Relaxed surfaces of HfPd2Au3 (C2/m)

Miller indices refer to the conventional cell with roughly a = 4.9 Å, b = 8.6 Å, c = 5.0 Å, beta = 109.1°. A slab's termination, or an adsorbate's site, needn't be the most stable one. Unless it was free, the lattice is the bulk crystal's, which may come from another functional.

A (100) slab (15 Au, 5 Hf and 10 Pd atoms), relaxed in r2SCAN:
30
Lattice="5.015 0 0 0 8.5857 0 0 0 24.4023" pbc="T T F"
Au 2.507 1.436 7.379
Au 2.589 4.293 7.37
Au 2.507 7.149 7.379
Pd 0.006 2.832 7.512
Pd 0.006 5.754 7.512
Hf 4.924 0 7.698
Hf 4.167 4.293 9.731
Au 1.773 0 9.832
Au 1.696 2.858 9.839
Au 1.696 5.727 9.839
Pd 4.225 1.427 9.879
Pd 4.225 7.159 9.879
Hf 3.289 0 12.201
Au 0.782 1.447 12.201
Pd 3.289 2.881 12.201
Au 0.782 4.293 12.201
Pd 3.289 5.705 12.201
Au 0.782 7.139 12.201
Pd 2.354 1.427 14.523
Pd 2.354 7.159 14.523
Au 4.806 0 14.571
Au 4.883 2.858 14.564
Au 4.883 5.727 14.564
Hf 2.412 4.293 14.672
Hf 1.655 0 16.704
Pd 1.557 2.832 16.89
Pd 1.557 5.754 16.89
Au 4.072 1.436 17.023
Au 3.99 4.293 17.032
Au 4.072 7.149 17.023

A (13-1) slab (15 Au, 5 Hf and 10 Pd atoms), relaxed in r2SCAN:
30
Lattice="5.7377 0 0 -1.4439 7.5112 0 0 0 24.4063" pbc="T T F"
Au -0.025 1.867 7.327
Au 1.399 4.391 7.393
Au 2.899 6.885 7.394
Pd 2.855 1.772 7.477
Pd 4.305 4.384 7.459
Hf 0.036 6.831 7.781
Hf 4.294 2.693 9.669
Au 1.411 2.66 9.781
Au 2.819 5.216 9.798
Pd 2.842 0.208 9.92
Pd -0.037 5.184 9.869
Au -0.035 0.219 9.98
Au 2.864 3.446 12.074
Pd -0.004 3.46 12.103
Hf 1.419 5.976 12.203
Au 4.288 5.976 12.203
Au 1.417 0.994 12.333
Pd 4.285 0.981 12.303
Au 4.316 4.222 14.426
Pd 1.439 4.233 14.486
Pd 2.875 6.768 14.537
Au 2.87 1.78 14.625
Au 0.018 6.736 14.608
Hf -0.013 1.748 14.738
Hf 2.801 5.121 16.625
Pd 5.713 0.057 16.947
Pd 1.426 2.669 16.93
Au 2.883 0.05 17.014
Au -0.062 5.067 17.013
Au 4.306 2.574 17.08

A (001) slab (9 Au, 3 Hf and 6 Pd atoms), relaxed in r2SCAN with the first 6 atoms held:
18
Lattice="4.9697 0 0 2.4466 4.3258 0 0 0 26.7698" pbc="T T F"
Pd 1.621 0.047 12.208
Hf 4.099 1.493 12.208
Pd 6.577 2.938 12.208
Au 4.925 0.076 14.562
Au 2.421 1.514 14.562
Au 4.906 2.964 14.562
Hf 4.942 0.048 7.499
Pd 2.448 1.46 7.546
Pd 4.94 2.914 7.546
Au 3.27 2.914 9.84
Au 3.302 0.025 9.87
Au 5.769 1.464 9.87
Pd 3.265 0.091 16.889
Pd 5.729 1.528 16.889
Hf 3.247 2.953 16.967
Au 1.583 0.099 19.239
Au 6.55 2.997 19.239
Au 4.056 1.566 19.268

A (010) slab (12 Au, 4 Hf and 8 Pd atoms), relaxed in r2SCAN:
24
Lattice="5.0078 0 0 1.7281 4.7079 0 0 0 30.7558" pbc="T T F"
Au 0.864 2.354 7.53
Pd 2.504 0 7.585
Au 3.368 2.354 8.713
Hf 0 0 9.032
Pd 2.504 0 10.362
Au 0.864 2.354 10.444
Au 3.368 2.354 11.748
Pd 0 0 11.813
Hf 2.504 0 13.204
Au 0.864 2.354 13.282
Au 3.368 2.354 14.638
Pd 0 0 14.662
Pd 2.504 0 16.094
Au 0.864 2.354 16.118
Au 3.368 2.354 17.474
Hf 0 0 17.552
Pd 2.504 0 18.943
Au 0.864 2.354 19.007
Au 3.368 2.354 20.312
Pd 0 0 20.394
Hf 2.504 0 21.724
Au 0.864 2.354 22.043
Pd 0 0 23.171
Au 3.368 2.354 23.226
